Relaxed crystal structures

LuAg16Ga7B8Se32 (I-4), relaxed in HSE06:
{"group": "I-4", "cell": {"a": 11.771, "c": 20.657}, "sites": [["Ag", "2a", 0, 0, 0], ["Ag", "2b", 0, 0, 0.5], ["Ag", "4f", 0, 0.5, 0.0003], ["Ag", "8g", 0.0014, 0.2514, 0.124], ["Ag", "8g", 0.0013, 0.2529, 0.626], ["Ag", "8g", 0.2458, 0.2508, 0.7475], ["Lu", "2c", 0, 0.5, 0.25], ["Ga", "2d", 0, 0.5, 0.75], ["Ga", "4e", 0, 0, 0.2496], ["Ga", "8g", 0.2481, 0.7489, 0.4995], ["B", "8g", 0.0004, 0.7503, 0.8757], ["B", "8g", 0.0061, 0.2423, 0.3781], ["Se", "8g", 0.0936, 0.8619, 0.3194], ["Se", "8g", 0.0946, 0.3597, 0.8184], ["Se", "8g", 0.0964, 0.8607, 0.8193], ["Se", "8g", 0.1044, 0.3489, 0.3235], ["Se", "8g", 0.1062, 0.657, 0.4314], ["Se", "8g", 0.1099, 0.1547, 0.9323], ["Se", "8g", 0.1106, 0.6545, 0.9321], ["Se", "8g", 0.1137, 0.1469, 0.4342]]}

Ag16Ga9B7Se32 (I-4), no spin, relaxed in HSE06:
{"group": "I-4", "cell": {"a": 11.811, "c": 20.588}, "sites": [["Ga", "2a", 0, 0, 0], ["B", "2b", 0, 0, 0.5], ["B", "4f", 0, 0.5, 0.0001], ["B", "8g", 0.2529, 0.2511, 0.2513], ["Ag", "4e", 0, 0, 0.2488], ["Ag", "2c", 0, 0.5, 0.25], ["Ag", "2d", 0, 0.5, 0.75], ["Ag", "8g", 0.2564, 0.2551, -0.0008], ["Ag", "8g", -0.0019, 0.2576, 0.1293], ["Ag", "8g", -0.0024, 0.2493, 0.6236], ["Ga", "8g", 0.0008, 0.2491, 0.3742], ["Ga", "8g", -0.0042, 0.258, 0.8717], ["Se", "8g", 0.1117, 0.8747, 0.935], ["Se", "8g", 0.0944, 0.8908, 0.4429], ["Se", "8g", 0.5949, 0.8894, 0.9428], ["Se", "8g", 0.0947, 0.3894, 0.9437], ["Se", "8g", 0.352, 0.1434, 0.1957], ["Se", "8g", 0.3423, 0.1374, 0.6956], ["Se", "8g", 0.8449, 0.1373, 0.1917], ["Se", "8g", 0.3458, 0.6411, 0.194]]}

TlAg16Ga7B8Se32 (I-4), relaxed in HSE06:
{"group": "I-4", "cell": {"a": 11.789, "c": 20.557}, "sites": [["Tl", "2a", 0, 0, 0], ["Ag", "2c", 0, 0.5, 0.25], ["Ag", "2d", 0, 0.5, 0.75], ["Ag", "4e", 0, 0, 0.2497], ["Ag", "8g", 0.0024, 0.2497, 0.3764], ["Ag", "8g", 0.0033, 0.2533, 0.8707], ["Ag", "8g", 0.2467, 0.7519, 0.5014], ["Ga", "2b", 0, 0, 0.5], ["Ga", "4f", 0, 0.5, 0.5006], ["Ga", "8g", 0.2481, 0.7503, 0.2494], ["B", "8g", 0.0006, 0.7509, 0.6257], ["B", "8g", 0.0042, 0.2544, 0.1266], ["Se", "8g", 0.0937, 0.6405, 0.0678], ["Se", "8g", 0.0949, 0.1393, 0.5687], ["Se", "8g", 0.0956, 0.6397, 0.5696], ["Se", "8g", 0.1074, 0.1478, 0.0749], ["Se", "8g", 0.107, 0.8436, 0.1816], ["Se", "8g", 0.1089, 0.3438, 0.6831], ["Se", "8g", 0.1112, 0.8465, 0.682], ["Se", "8g", 0.1125, 0.351, 0.1829]]}

Ag16Ga8B8TeSe31 (P1), relaxed in HSE06:
{"group": "P1", "cell": {"a": 11.804, "b": 11.832, "c": 13.216, "alpha": 116.91, "beta": 116.68, "gamma": 89.9}, "sites": [["Ag", "1a", 0, 0, 0], ["Ag", "1a", 0.1437, 0.3953, 0.2693], ["Ag", "1a", 0.0177, 0.0123, 0.5119], ["Ag", "1a", 0.1477, 0.3843, 0.7571], ["Ag", "1a", 0.018, 0.5131, 0.0115], ["Ag", "1a", 0.149, 0.8863, 0.2654], ["Ag", "1a", 0.0187, 0.5145, 0.5115], ["Ag", "1a", 0.1487, 0.8867, 0.7646], ["Ag", "1a", 0.5157, 0.0155, 0.0142], ["Ag", "1a", 0.6439, 0.3818, 0.2606], ["Ag", "1a", 0.522, 0.0094, 0.5169], ["Ag", "1a", 0.6469, 0.3836, 0.7625], ["Ag", "1a", 0.5178, 0.5141, 0.0118], ["Ag", "1a", 0.6486, 0.8821, 0.2625], ["Ag", "1a", 0.5177, 0.511, 0.5115], ["Ag", "1a", 0.6486, 0.8806, 0.7638], ["Ga", "1a", 0.2685, 0.2679, 0.007], ["Ga", "1a", 0.2728, 0.2633, 0.5154], ["Ga", "1a", 0.271, 0.7626, 0.0144], ["Ga", "1a", 0.2725, 0.7646, 0.5153], ["Ga", "1a", 0.7713, 0.2632, 0.0139], ["Ga", "1a", 0.7732, 0.2626, 0.5141], ["Ga", "1a", 0.7712, 0.7623, 0.0136], ["Ga", "1a", 0.7724, 0.7626, 0.5139], ["B", "1a", 0.4023, 0.1338, 0.2704], ["B", "1a", 0.3982, 0.1376, 0.7637], ["B", "1a", 0.3975, 0.6388, 0.2641], ["B", "1a", 0.397, 0.6383, 0.764], ["B", "1a", 0.8971, 0.1369, 0.2643], ["B", "1a", 0.8958, 0.138, 0.7613], ["B", "1a", 0.8967, 0.6373, 0.2634], ["B", "1a", 0.8964, 0.6353, 0.7618], ["Te", "1a", 0.2325, 0.1878, 0.1459], ["Se", "1a", 0.0643, 0.2905, 0.3805], ["Se", "1a", 0.4378, 0.473, 0.1517], ["Se", "1a", 0.3462, 0.0972, 0.3827], ["Se", "1a", 0.2449, 0.1876, 0.648], ["Se", "1a", 0.0605, 0.2931, 0.8709], ["Se", "1a", 0.4374, 0.4716, 0.6526], ["Se", "1a", 0.341, 0.1007, 0.8753], ["Se", "1a", 0.2442, 0.6901, 0.1499], ["Se", "1a", 0.0642, 0.7907, 0.378], ["Se", "1a", 0.4396, 0.9684, 0.1544], ["Se", "1a", 0.3437, 0.6015, 0.3784], ["Se", "1a", 0.2448, 0.6905, 0.6497], ["Se", "1a", 0.0632, 0.7887, 0.8754], ["Se", "1a", 0.4394, 0.9707, 0.6551], ["Se", "1a", 0.3404, 0.5986, 0.8752], ["Se", "1a", 0.745, 0.1888, 0.1489], ["Se", "1a", 0.5654, 0.2893, 0.3792], ["Se", "1a", 0.936, 0.4713, 0.1504], ["Se", "1a", 0.84, 0.0966, 0.3747], ["Se", "1a", 0.7434, 0.1888, 0.647], ["Se", "1a", 0.5643, 0.2922, 0.8783], ["Se", "1a", 0.9367, 0.4701, 0.6497], ["Se", "1a", 0.8362, 0.0986, 0.871], ["Se", "1a", 0.7447, 0.6886, 0.1485], ["Se", "1a", 0.5654, 0.7911, 0.3778], ["Se", "1a", 0.9374, 0.9694, 0.1536], ["Se", "1a", 0.8394, 0.5967, 0.3736], ["Se", "1a", 0.7442, 0.6876, 0.6474], ["Se", "1a", 0.5638, 0.7926, 0.88], ["Se", "1a", 0.9373, 0.9708, 0.6519], ["Se", "1a", 0.8399, 0.5973, 0.874]]}

Ag16Ga8B8Se31S (P1), relaxed in HSE06:
{"group": "P1", "cell": {"a": 11.784, "b": 11.767, "c": 13.111, "alpha": 116.58, "beta": 116.65, "gamma": 90.07}, "sites": [["Ag", "1a", 0, 0, 0], ["Ag", "1a", 0.1144, 0.3495, 0.2337], ["Ag", "1a", -0.0121, -0.0125, 0.4906], ["Ag", "1a", 0.1106, 0.3602, 0.7439], ["Ag", "1a", -0.0126, 0.4877, -0.0084], ["Ag", "1a", 0.1098, 0.8603, 0.2384], ["Ag", "1a", -0.0126, 0.4866, 0.4914], ["Ag", "1a", 0.1094, 0.8583, 0.74], ["Ag", "1a", 0.4889, -0.0142, -0.0102], ["Ag", "1a", 0.6135, 0.3626, 0.2419], ["Ag", "1a", 0.4856, -0.0101, 0.4874], ["Ag", "1a", 0.6104, 0.3605, 0.7401], ["Ag", "1a", 0.4877, 0.4871, -0.0095], ["Ag", "1a", 0.6102, 0.8621, 0.2409], ["Ag", "1a", 0.4876, 0.4888, 0.491], ["Ag", "1a", 0.6095, 0.8621, 0.7397], ["Ga", "1a", 0.2394, 0.2328, -0.0072], ["Ga", "1a", 0.2359, 0.2356, 0.4882], ["Ga", "1a", 0.237, 0.7364, -0.0112], ["Ga", "1a", 0.2362, 0.7347, 0.488], ["Ga", "1a", 0.7371, 0.2358, -0.0107], ["Ga", "1a", 0.736, 0.2364, 0.4888], ["Ga", "1a", 0.7372, 0.7362, -0.0106], ["Ga", "1a", 0.7363, 0.7361, 0.4893], ["B", "1a", 0.357, 0.1138, 0.234], ["B", "1a", 0.3609, 0.1102, 0.7391], ["B", "1a", 0.3609, 0.6096, 0.2389], ["B", "1a", 0.3613, 0.6102, 0.7391], ["B", "1a", 0.8614, 0.1109, 0.2388], ["B", "1a", 0.8623, 0.1102, 0.7407], ["B", "1a", 0.8618, 0.6107, 0.2395], ["B", "1a", 0.8618, 0.6121, 0.7408], ["S", "1a", 0.2179, 0.1658, 0.1274], ["Se", "1a", 0.0279, 0.2637, 0.3515], ["Se", "1a", 0.401, 0.442, 0.126], ["Se", "1a", 0.3043, 0.0723, 0.3476], ["Se", "1a", 0.2092, 0.1669, 0.6274], ["Se", "1a", 0.0303, 0.2621, 0.8579], ["Se", "1a", 0.4008, 0.4429, 0.6255], ["Se", "1a", 0.3069, 0.0686, 0.8513], ["Se", "1a", 0.2095, 0.6656, 0.1261], ["Se", "1a", 0.0281, 0.7634, 0.3526], ["Se", "1a", 0.3999, 0.9449, 0.1249], ["Se", "1a", 0.3048, 0.5682, 0.3494], ["Se", "1a", 0.2092, 0.6656, 0.6264], ["Se", "1a", 0.028, 0.7659, 0.8565], ["Se", "1a", 0.4, 0.9433, 0.6236], ["Se", "1a", 0.3068, 0.5707, 0.8517], ["Se", "1a", 0.7088, 0.1661, 0.1266], ["Se", "1a", 0.5274, 0.2647, 0.3523], ["Se", "1a", 0.9027, 0.4428, 0.1278], ["Se", "1a", 0.8079, 0.0718, 0.3522], ["Se", "1a", 0.7104, 0.1665, 0.6278], ["Se", "1a", 0.5279, 0.2625, 0.8531], ["Se", "1a", 0.9019, 0.4442, 0.6279], ["Se", "1a", 0.8088, 0.07, 0.8535], ["Se", "1a", 0.7094, 0.6664, 0.1271], ["Se", "1a", 0.5271, 0.7629, 0.3532], ["Se", "1a", 0.9009, 0.9444, 0.124], ["Se", "1a", 0.8085, 0.5722, 0.3533], ["Se", "1a", 0.7095, 0.667, 0.6277], ["Se", "1a", 0.5282, 0.7622, 0.8521], ["Se", "1a", 0.9013, 0.9434, 0.626], ["Se", "1a", 0.8072, 0.5709, 0.8523]]}

Ag16Ga8AlB7Se32 (I-4), relaxed in HSE06:
{"group": "I-4", "cell": {"a": 11.809, "c": 20.566}, "sites": [["Ag", "2a", 0, 0, 0], ["Ag", "2b", 0, 0, 0.5], ["Ag", "4f", 0, 0.5, 0.0017], ["Ag", "8g", 0.0008, 0.2438, 0.1212], ["Ag", "8g", 0.0025, 0.251, 0.6266], ["Ag", "8g", 0.2435, 0.7445, 0.7511], ["Ga", "8g", 0.001, 0.7491, 0.8759], ["Ga", "8g", 0.0041, 0.2417, 0.3782], ["Al", "2c", 0, 0.5, 0.25], ["B", "2d", 0, 0.5, 0.75], ["B", "4e", 0, 0, 0.2496], ["B", "8g", 0.247, 0.749, 0.4988], ["Se", "8g", 0.0942, 0.3906, 0.8071], ["Se", "8g", 0.0947, 0.8897, 0.3062], ["Se", "8g", 0.0951, 0.8896, 0.8075], ["Se", "8g", 0.11, 0.3745, 0.314], ["Se", "8g", 0.1374, 0.6552, 0.4414], ["Se", "8g", 0.1376, 0.1577, 0.9456], ["Se", "8g", 0.1411, 0.654, 0.9441], ["Se", "8g", 0.1434, 0.1478, 0.4457]]}

Ag16ScGa7B8Se32 (I-4), relaxed in HSE06:
{"group": "I-4", "cell": {"a": 11.764, "c": 20.587}, "sites": [["Ag", "2a", 0, 0, 0], ["Ag", "2b", 0, 0, 0.5], ["Ag", "4f", 0, 0.5, 0.0002], ["Ag", "8g", 0.0004, 0.2532, 0.6253], ["Ag", "8g", 0.0004, 0.7463, 0.1259], ["Ag", "8g", 0.2471, 0.2493, 0.7487], ["Sc", "2c", 0, 0.5, 0.25], ["Ga", "2d", 0, 0.5, 0.75], ["Ga", "4e", 0, 0, 0.25], ["Ga", "8g", 0.2489, 0.2506, 1], ["B", "8g", 0.0005, 0.7511, 0.8753], ["B", "8g", 0.0035, 0.244, 0.3775], ["Se", "8g", 0.0948, 0.3593, 0.8183], ["Se", "8g", 0.0952, 0.8622, 0.3196], ["Se", "8g", 0.0971, 0.8609, 0.8187], ["Se", "8g", 0.098, 0.352, 0.3209], ["Se", "8g", 0.1079, 0.6561, 0.4317], ["Se", "8g", 0.1104, 0.1533, 0.9314], ["Se", "8g", 0.11, 0.655, 0.9321], ["Se", "8g", 0.1126, 0.149, 0.4335]]}

Ag16InGa7B8Se32 (I-4), relaxed in HSE06:
{"group": "I-4", "cell": {"a": 11.784, "c": 20.523}, "sites": [["Ag", "2a", 0, 0, 0], ["Ag", "2b", 0, 0, 0.5], ["Ag", "4f", 0, 0.5, 0.0001], ["Ag", "8g", 0.0023, 0.2475, 0.1219], ["Ag", "8g", 0.0016, 0.2502, 0.626], ["Ag", "8g", 0.2474, 0.7481, 0.7513], ["In", "2c", 0, 0.5, 0.25], ["Ga", "2d", 0, 0.5, 0.75], ["Ga", "4e", 0, 0, 0.2496], ["Ga", "8g", 0.2484, 0.7499, 0.4995], ["B", "8g", 0.0003, 0.7493, 0.8756], ["B", "8g", 0.0035, 0.2468, 0.3762], ["Se", "8g", 0.0941, 0.8597, 0.3181], ["Se", "8g", 0.0952, 0.3605, 0.8186], ["Se", "8g", 0.0956, 0.8603, 0.8193], ["Se", "8g", 0.1044, 0.3543, 0.3228], ["Se", "8g", 0.1077, 0.6557, 0.4315], ["Se", "8g", 0.1093, 0.1558, 0.9328], ["Se", "8g", 0.111, 0.6536, 0.9318], ["Se", "8g", 0.1119, 0.1502, 0.4327]]}

Ag2GaBSe4 (I-4), relaxed in HSEsol:
{"group": "I-4", "cell": {"a": 5.795, "c": 10.139}, "sites": [["Ag", "2a", 0, 0, 0], ["Ag", "2c", 0, 0.5, 0.25], ["Ga", "2b", 0, 0, 0.5], ["B", "2d", 0, 0.5, 0.75], ["Se", "8g", 0.1949, 0.2787, 0.6367]]}
